Relaxed surfaces of Ni3Pd (Pmma)

Miller indices refer to the conventional cell with roughly a = 3.6 Å, b = 3.6 Å, c = 7.2 Å. A slab's termination, or an adsorbate's site, needn't be the most stable one. Unless it was free, the lattice is the bulk crystal's, which may come from another functional.

A (001) slab (6 Ni and 2 Pd atoms, net moment 4.8 μB), relaxed in RPBE:
8
Lattice="3.6563 0 0 0 3.7006 0 0 0 19.6524" pbc="T T F"
Pd 1.828 0.925 7.082
Ni 0 2.775 7.317
Ni 0 0.925 8.972
Ni 1.828 2.775 8.974
Ni 1.828 0.925 10.679
Ni 0 2.775 10.68
Ni 0 0.925 12.336
Pd 1.828 2.775 12.57

A (001) slab with H added as an adsorbate (1 H, 12 Ni and 4 Pd atoms, net moment 9.8 μB), relaxed in RPBE with the first 8 atoms held:
17
Lattice="3.6563 3.7006 0 -3.6563 3.7006 0 0 0 19.6524" pbc="T T F"
Pd -1.828 4.626 5.832
Pd 1.828 4.626 5.832
Ni 0 2.775 6.067
Ni 0 6.476 6.067
Ni 0 0.925 7.722
Ni -1.828 2.775 7.724
Ni 1.828 2.775 7.724
Ni 0 4.626 7.722
Ni 0 2.775 9.429
Ni -1.828 4.626 9.41
Ni 1.828 4.626 9.446
Ni 0 6.476 9.429
Ni 0.008 0.925 11.113
Ni -0.008 4.626 11.111
Pd -1.828 2.771 11.343
Pd 1.829 2.78 11.344
H -1.843 4.626 11.745

A (001) slab with H added as an adsorbate (1 H, 12 Ni and 4 Pd atoms, net moment 9.7 μB), relaxed in RPBE with the first 8 atoms held:
17
Lattice="3.6563 3.7006 0 -3.6563 3.7006 0 0 0 19.6524" pbc="T T F"
Pd -1.828 4.626 5.832
Pd 1.828 4.626 5.832
Ni 0 2.775 6.067
Ni 0 6.476 6.067
Ni 0 0.925 7.722
Ni -1.828 2.775 7.724
Ni 1.828 2.775 7.724
Ni 0 4.626 7.722
Ni -0.002 2.774 9.428
Ni -1.829 4.624 9.43
Ni 1.829 4.626 9.424
Ni -0.001 6.476 9.429
Ni -0.002 0.92 11.115
Ni -0.006 4.628 11.081
Pd 1.824 2.773 11.312
Pd -1.83 2.771 11.353
H -0.809 1.686 12.279
